Relaxed surfaces of Ti4AlN2 (Cmcm)

Miller indices refer to the conventional cell with roughly a = 3.1 Å, b = 10.4 Å, c = 10.8 Å. A slab's termination, or an adsorbate's site, needn't be the most stable one. Unless it was free, the lattice is the bulk crystal's, which may come from another functional.

A (130) slab (10 Al, 20 N and 40 Ti atoms), relaxed in r2SCAN:
70
Lattice="6.977 0 0 0 10.8629 0 0 0 25.4517" pbc="T T F"
Al 6.854 8.147 7.141
Ti 4.876 6.476 7.685
Ti 2.497 8.147 7.72
Ti 4.876 9.818 7.685
N 2.882 6.099 7.894
N 2.882 10.195 7.894
N 5.671 0.694 8.234
N 5.671 4.737 8.234
Ti 0.767 5.52 8.288
Ti 0.767 10.775 8.288
Ti 3.69 1.116 8.638
Al 1.601 2.716 8.579
Ti 6.016 2.716 8.613
Ti 3.69 4.315 8.638
Al 4.861 8.147 9.656
Ti 0.479 8.147 9.826
Ti 2.831 6.52 9.955
Ti 2.831 9.774 9.955
N 0.787 6.069 10.211
N 0.787 10.225 10.211
Ti 5.689 0.008 10.455
Ti 5.689 5.424 10.455
N 3.62 0.681 10.645
N 3.62 4.75 10.645
Ti 1.62 1.151 10.921
Ti 3.985 2.716 10.921
Ti 1.62 4.281 10.921
Al 6.526 2.716 11.169
Al 2.789 8.147 11.996
Ti 0.734 6.53 12.191
Ti 5.37 8.147 12.187
Ti 0.734 9.764 12.191
N 5.707 6.088 12.513
N 5.707 10.207 12.513
Ti 3.633 0 12.726
Ti 3.633 5.431 12.726
N 1.559 0.656 12.938
N 1.559 4.775 12.938
Ti 6.533 1.099 13.261
Ti 1.897 2.716 13.264
Ti 6.533 4.333 13.261
Al 4.478 2.716 13.455
Al 0.741 8.147 14.283
Ti 5.647 6.582 14.53
Ti 3.282 8.147 14.53
Ti 5.647 9.712 14.53
N 3.646 6.112 14.807
N 3.646 10.182 14.807
Ti 1.577 5.439 14.997
Ti 1.577 10.855 14.997
N 6.48 0.638 15.24
N 6.48 4.793 15.24
Ti 4.436 1.089 15.497
Ti 4.436 4.342 15.497
Ti 6.788 2.716 15.626
Al 2.406 2.716 15.796
Ti 3.577 6.548 16.814
Ti 1.25 8.147 16.839
Ti 3.577 9.746 16.814
Al 5.666 8.147 16.872
Ti 6.5 0.088 17.163
Ti 6.5 5.343 17.163
N 1.596 6.125 17.218
N 1.596 10.169 17.218
N 4.384 0.668 17.557
N 4.384 4.764 17.557
Ti 4.77 2.716 17.731
Ti 2.39 1.045 17.767
Ti 2.39 4.386 17.767
Al 0.413 2.716 18.311

A (001) slab (2 Al, 4 N and 8 Ti atoms), relaxed in r2SCAN with the first 5 atoms held:
14
Lattice="3.0985 0 0 1.5493 5.2035 0 0 0 23.9515" pbc="T T F"
Al 3.099 1.132 11.17
Ti 3.099 4.257 11.17
Ti 1.549 2.514 12.781
N 3.099 3.806 13.236
Ti 0 0 13.886
Ti 3.099 2.557 7.399
N 1.549 1.327 7.786
Ti 3.099 0.021 8.587
N 3.099 3.794 9.059
Ti 1.549 2.541 9.564
N 1.549 1.413 14.506
Ti 3.099 2.746 15.039
Ti 1.549 0.866 16.416
Al 1.549 3.926 16.908

A (023) slab (16 Al, 32 N and 64 Ti atoms), relaxed in r2SCAN:
112
Lattice="6.197 0 0 1.5493 19.0181 0 0 0 26.5886" pbc="T T F"
Ti 6.195 1.774 7.642
Ti 3.101 1.757 7.654
Ti 1.55 15.995 7.774
Ti 3.054 18.549 7.871
Ti 6.241 18.549 7.869
Ti 3.098 5.885 8.278
Ti 6.197 5.89 8.274
N 1.549 7.121 8.548
N 4.648 7.121 8.55
Al 1.549 3.701 8.559
Al 4.648 3.703 8.56
Al 1.555 13.396 8.69
Al 4.642 13.377 8.723
N 3.064 16.689 8.755
N 6.233 16.687 8.752
N 3.098 0.318 8.973
N 6.197 0.379 9.019
Ti 3.098 8.488 9.136
Ti 6.197 8.49 9.138
N 1.548 9.964 9.147
N 4.649 9.962 9.146
Ti 3.102 11.273 9.389
Ti 6.193 11.275 9.386
Ti 4.649 17.444 9.759
Ti 1.547 17.584 9.928
Ti 3.117 15.086 10.111
Ti 6.179 15.082 10.109
Ti 1.563 1.152 10.336
Ti 4.635 1.152 10.338
Ti 1.548 6.239 10.566
Ti 4.649 6.243 10.567
Ti 3.099 3.869 10.753
Ti 6.197 3.872 10.754
Ti 1.554 9.985 11.237
Ti 4.642 9.978 11.24
N 3.1 11.311 11.51
N 6.196 11.307 11.495
N 3.099 1.956 11.609
N 6.196 1.954 11.602
Al 3.096 7.921 11.799
Al 6.2 7.926 11.802
Ti 1.549 12.822 11.781
Ti 4.648 12.783 11.815
N 1.55 4.667 11.911
N 4.647 4.667 11.911
Al 3.159 17.695 11.945
Al 6.138 17.696 11.951
N 3.091 14.298 12.074
N 6.206 14.308 12.063
Ti 4.643 15.604 12.436
Ti 1.555 15.656 12.416
Ti 1.544 2.771 12.691
Ti 4.653 2.77 12.694
Ti 6.201 0.39 13.046
Ti 3.094 0.437 13.096
Ti 3.098 5.44 13.292
Ti 6.197 5.44 13.297
Ti 6.201 10.443 13.493
Ti 3.094 10.489 13.543
Ti 1.554 8.108 13.898
Ti 4.643 8.11 13.895
Ti 3.093 14.241 14.172
Ti 6.202 14.294 14.152
N 1.557 15.6 14.515
N 4.639 15.59 14.526
Al 1.489 12.203 14.643
Al 4.707 12.202 14.638
N 1.548 6.213 14.677
N 4.648 6.213 14.677
Al 3.096 2.954 14.786
Al 6.2 2.959 14.79
Ti 3.099 17.076 14.808
Ti 6.197 17.114 14.774
N 3.099 8.926 14.987
N 6.196 8.924 14.98
N 1.548 18.587 15.079
N 4.649 18.591 15.093
Ti 4.653 0.902 15.348
Ti 1.544 0.894 15.351
Ti 3.099 7.008 15.835
Ti 6.197 7.011 15.836
Ti 1.55 4.64 16.023
Ti 4.647 4.637 16.021
Ti 1.536 9.728 16.252
Ti 4.66 9.727 16.251
Ti 1.531 14.812 16.478
Ti 4.666 14.816 16.48
Ti 3.101 12.313 16.661
Ti 6.196 12.453 16.829
Ti 1.546 18.625 17.2
Ti 4.652 18.623 17.203
N 1.55 0.916 17.441
N 4.647 0.918 17.443
Ti 3.099 2.389 17.451
Ti 6.197 2.392 17.452
N 3.098 10.5 17.57
N 6.197 10.561 17.615
N 1.584 13.209 17.834
N 4.612 13.211 17.837
Al 3.093 16.502 17.899
Al 6.203 16.521 17.866
N 1.549 3.758 18.041
N 4.648 3.758 18.039
Al 1.549 7.179 18.03
Al 4.648 7.177 18.029
Ti 3.099 4.99 18.315
Ti 6.197 4.994 18.31
Ti 1.594 11.349 18.717
Ti 4.604 11.349 18.719
Ti 3.097 13.903 18.815
Ti 3.101 9.105 18.947
Ti 6.195 9.123 18.935

A (011) slab (6 Al, 12 N and 24 Ti atoms), relaxed in r2SCAN with the first 19 atoms held:
42
Lattice="3.0985 0 0 0 15.0435 0 0 0 26.0989" pbc="T T F"
N 1.549 2.78 10.827
Ti 1.549 8.141 11.107
Ti 0 13.415 11.09
Ti 1.549 0.741 11.234
Al 0 6.021 11.224
N 0 9.363 11.726
Ti 0 3.277 12.285
Ti 1.549 10.799 12.285
N 0 12.235 12.845
Al 0 0.533 13.347
Ti 1.549 5.814 13.337
Ti 0 8.184 13.481
Ti 1.549 13.457 13.464
N 1.549 3.775 13.744
N 0 6.379 14.584
Ti 1.549 1.971 14.847
Ti 0 11.741 14.865
Ti 0 4.34 14.992
Al 1.549 9.621 14.982
Al 1.549 2.365 7.241
Ti 0 4.592 7.449
N 1.549 5.777 7.948
Ti 0 7.05 8.747
Ti 1.549 14.778 8.805
N 1.549 8.509 9.055
Al 1.549 11.987 9.342
Ti 0 2.215 9.491
Ti 0 9.746 9.584
Ti 1.549 4.565 9.768
N 0 0.179 9.998
N 1.549 12.955 15.504
Ti 0 14.435 15.884
Ti 1.549 6.927 16.003
N 1.549 0.66 16.662
Ti 0 1.833 17.144
Ti 0 9.494 17.064
Al 1.549 4.068 17.197
Ti 1.549 11.815 17.262
N 0 7.493 17.502
N 1.549 10.029 18.179
Ti 0 5.817 18.491
Ti 1.549 8.075 18.75
